Relaxed structures: R-3m NaInSe2(10-14) on Pm-3m BaSnO3(100)

1 cell of NaInSe2(10-14) on 2 of BaSnO3(100), with [1-210] along [010]; the film is strained by +3.6% and −0.5% in the plane and −0.8% along its normal. The learned potential PET-MAD placed the film on the substrate, for up to three pairs of terminations. DFT then relaxed up to 6 Å on each side of the interface, with the rest of the substrate held and the rest of the film rigid, and the same atoms of each slab alone.

The interface (10 Ba, 8 In, 8 Na, 30 O, 16 Se and 10 Sn atoms), relaxed in r2SCAN+rVV10:
82
Lattice="4.1233 0 0 0 8.2465 0 0 0 56" pbc="T T F"
O 2.059 2.06 7.275
O 2.059 6.183 7.275
Ba 0.001 4.122 7.399
Ba 0.001 8.245 7.399
O 0 2.06 9.335
Sn 2.061 2.059 9.314
O 2.062 4.122 9.336
O 0 6.183 9.335
Sn 2.061 6.183 9.314
O 2.062 8.245 9.336
O 2.061 2.062 11.385
Ba 4.121 4.12 11.414
O 2.061 6.185 11.385
Ba 4.121 8.244 11.414
O 2.062 0 13.448
O 0 2.062 13.448
Sn 2.062 2.062 13.448
O 2.062 4.123 13.448
O 0 6.185 13.448
Sn 2.062 6.185 13.448
Ba 0 0 15.51
O 2.062 2.062 15.51
Ba 0 4.123 15.51
O 2.062 6.185 15.51
O 2.062 0 17.571
O 0 2.062 17.571
Sn 2.062 2.062 17.571
O 2.062 4.123 17.571
O 0 6.185 17.571
Sn 2.062 6.185 17.571
Ba 0 0 19.633
O 2.062 2.062 19.633
Ba 0 4.123 19.633
O 2.062 6.185 19.633
O 2.062 0 21.709
O 0 2.057 21.691
Sn 2.062 2.063 21.687
O 2.062 4.125 21.67
O 0 6.19 21.695
Sn 2.062 6.185 21.69
O 2.062 2.124 23.745
Ba 4.123 4.128 23.746
O 2.062 6.129 23.754
Ba 0.001 8.242 23.771
O 2.063 0.011 25.648
Sn 2.062 2.039 25.782
O 0.001 2.132 25.834
O 0 6.105 25.798
Sn 2.062 6.211 25.802
O 2.063 4.108 25.94
Na 0.001 4.115 27.227
Se 2.061 6.373 28.508
Se 2.064 1.804 28.601
In 0.001 8.182 28.709
Na 2.061 5.948 31.41
Se 0.002 8.244 31.392
In 2.062 1.922 31.473
Se 0.001 3.77 31.525
Se 2.062 1.852 34.187
In 0.001 3.746 34.287
Na 0.001 7.871 34.289
Se 2.064 5.642 34.391
Se 0.001 3.753 37.033
Na 2.063 1.526 37.135
In 2.062 5.647 37.133
Se 0.002 7.543 37.237
Se 2.062 5.654 39.879
Na 0.001 3.427 39.981
In 0.001 7.548 39.979
Se 2.064 1.198 40.082
Se 0.001 7.556 42.724
In 2.062 1.203 42.825
Na 2.063 5.328 42.827
Se 0.002 3.099 42.928
Se 2.063 1.207 45.575
Se 2.063 5.021 45.631
In 0.001 3.092 45.68
Na 0.001 7.241 45.741
In 2.067 5.184 48.258
Se 4.121 3.223 48.415
Na 2.068 0.922 48.545
Se 0.008 6.896 48.75

The strained slab of R-3m NaInSe2(10-14) alone (8 In, 8 Na and 16 Se atoms), relaxed in r2SCAN+rVV10:
32
Lattice="4.1233 0 0 0 8.2465 0 0 0 33.6" pbc="T T F"
Se 2.067 6.341 6.601
Na 0.003 4.054 6.784
Se 2.061 1.753 6.926
In 0.004 8.047 7.091
Na 2.063 5.971 9.607
In 2.063 1.877 9.673
Se 0.002 8.187 9.719
Se 0.001 3.764 9.763
Se 2.062 1.868 12.433
In 0.001 3.762 12.533
Na 0.001 7.887 12.535
Se 2.064 5.658 12.637
Se 0 3.769 15.279
Na 2.062 1.542 15.381
In 2.062 5.663 15.379
Se 0.002 7.559 15.482
Se 2.062 5.67 18.124
Na 0.001 3.443 18.227
In 0.001 7.564 18.225
Se 2.064 1.214 18.328
Se 0 7.572 20.97
In 2.062 1.219 21.071
Na 2.062 5.344 21.073
Se 0.002 3.115 21.174
Se 2.063 1.223 23.821
In 0.001 3.108 23.926
Se 2.063 5.037 23.877
Na 0.001 7.257 23.987
In 2.067 5.2 26.504
Se 4.121 3.239 26.66
Na 2.067 0.938 26.791
Se 0.008 6.912 26.995

The interface (10 Ba, 8 In, 8 Na, 30 O, 16 Se and 10 Sn atoms), relaxed in r2SCAN+rVV10:
82
Lattice="4.1233 0 0 0 8.2465 0 0 0 56" pbc="T T F"
Sn 2.06 2.06 7.311
O 4.122 2.059 7.293
O 2.064 4.122 7.293
Sn 2.06 6.184 7.311
O 4.122 6.182 7.293
O 2.064 8.245 7.293
O 2.062 2.061 9.337
Ba 4.122 4.12 9.284
O 2.062 6.184 9.337
Ba 4.122 8.243 9.284
O 0.001 2.061 11.393
Sn 2.062 2.06 11.399
O 2.064 4.122 11.394
O 0.001 6.184 11.393
Sn 2.062 6.183 11.399
O 2.064 8.245 11.394
Ba 0 0 13.454
O 2.062 2.062 13.454
Ba 0 4.123 13.454
O 2.062 6.185 13.454
O 2.062 0 15.516
O 0 2.062 15.516
Sn 2.062 2.062 15.516
O 2.062 4.123 15.516
O 0 6.185 15.516
Sn 2.062 6.185 15.516
Ba 0 0 17.577
O 2.062 2.062 17.577
Ba 0 4.123 17.577
O 2.062 6.185 17.577
O 2.062 0 19.639
O 0 2.062 19.639
Sn 2.062 2.062 19.639
O 2.062 4.123 19.639
O 0 6.185 19.639
Sn 2.062 6.185 19.639
Ba 4.123 0.002 21.673
O 2.062 2.061 21.698
Ba 0 4.12 21.671
O 2.062 6.184 21.703
O 0 2.054 23.718
O 2.062 4.127 23.728
O 0 6.188 23.742
O 2.062 8.238 23.732
Sn 2.061 2.058 23.774
Sn 2.062 6.184 23.781
Ba 4.121 4.126 25.623
Ba 4.122 8.239 25.642
O 2.063 2.052 25.826
O 2.063 6.189 25.869
Na 2.064 2.069 28.233
In 2.063 6.114 28.679
Se 0.001 4.308 28.756
Se 0.001 8.042 28.796
Se 2.063 6.211 31.436
Se 2.062 1.735 31.598
Na 0.001 3.952 31.581
In 0.001 8.084 31.565
Se 0 8.082 34.28
In 2.062 1.73 34.38
Na 2.062 5.854 34.382
Se 0.002 3.626 34.484
Se 2.062 1.737 37.126
In 0.001 3.631 37.226
Na 0.001 7.756 37.228
Se 2.064 5.527 37.33
Se 0 3.638 39.971
Na 2.062 1.41 40.074
In 2.062 5.532 40.072
Se 0.002 7.428 40.175
Se 2.062 5.539 42.817
Na 0.001 3.312 42.919
In 0.001 7.433 42.918
Se 2.064 1.083 43.021
Se 0.001 3.005 45.724
Se 0.001 7.437 45.668
In 2.063 1.076 45.773
Na 2.063 5.225 45.834
In 0.005 3.168 48.351
Se 2.059 1.206 48.507
Na 0.006 7.152 48.638
Se 2.069 4.88 48.843
